Relaxed structures from a DFT study of a free-standing (-101) film of 12 cation layers cut from monoclinic (P21/c) HfO2; bare

They can include metastable forms, forms that only their symmetry keeps from distorting, and reference structures, such as a clean host or a free molecule. Many lattices were held, and may come from another functional. Learned potentials proposed many of the starting structures, and made any amorphous part.

A film (24 Hf and 48 O atoms), relaxed in r2SCAN+rVV10:
72
Lattice="5.1829 0 0 0 6.6928 0 0 0 37.6" pbc="T T F"
O 2.45 4.582 7.009
O 1.363 0.87 7.885
Hf 2.408 2.819 7.987
O 3.795 1.231 8.126
Hf 2.66 6.079 8.327
O 0.661 3.084 8.93
O 3.208 3.976 9.346
Hf 0.136 1.085 9.574
O 1.203 5.812 9.777
O 3.925 6.234 10.063
Hf 4.964 4.297 10.319
O 1.839 1.306 10.87
O 4.476 2.327 10.998
Hf 2.372 6.067 11.645
O 1.337 4.096 11.788
O 3.823 4.561 12.108
Hf 2.801 2.571 12.153
O 3.356 0.634 12.88
O 0.776 6.27 12.9
Hf 0.208 4.313 13.628
O 1.255 2.35 13.732
O 3.937 2.809 14.019
Hf 4.968 0.86 14.144
O 4.389 5.61 14.838
O 1.791 4.534 14.897
Hf 2.383 2.584 15.567
O 1.341 0.618 15.698
O 3.84 1.089 15.987
Hf 2.808 5.816 16.12
O 3.404 3.871 16.786
O 0.812 2.794 16.864
Hf 0.217 0.852 17.538
O 1.254 5.576 17.673
O 3.937 6.047 17.953
Hf 4.972 4.078 18.082
O 1.785 1.059 18.837
O 4.377 2.136 18.755
Hf 2.381 5.809 19.51
O 1.347 3.84 19.638
O 3.845 4.311 19.919
Hf 2.809 2.343 20.053
O 3.405 0.4 20.726
O 0.814 6.016 20.806
Hf 0.218 4.071 21.472
O 1.251 2.105 21.606
O 3.933 2.576 21.893
Hf 4.975 0.61 22.025
O 4.384 5.354 22.694
O 1.797 4.277 22.757
Hf 2.378 2.335 23.447
O 1.347 0.385 23.573
O 3.848 0.844 23.86
Hf 2.801 5.574 23.966
O 0.77 2.56 24.714
O 3.373 3.617 24.689
Hf 0.213 0.624 25.439
O 1.235 5.326 25.487
O 3.932 5.791 25.805
Hf 4.966 3.818 25.948
O 1.881 0.864 26.603
O 4.429 1.888 26.718
Hf 2.376 5.588 27.276
O 1.338 3.649 27.529
O 3.8 4.075 27.818
Hf 2.733 2.108 28.022
O 0.629 5.901 28.263
O 3.265 0.11 28.658
Hf 0.074 3.808 29.269
O 1.209 1.962 29.471
Hf 5.004 0.373 29.613
O 3.959 2.323 29.71
O 5.039 5.303 30.591
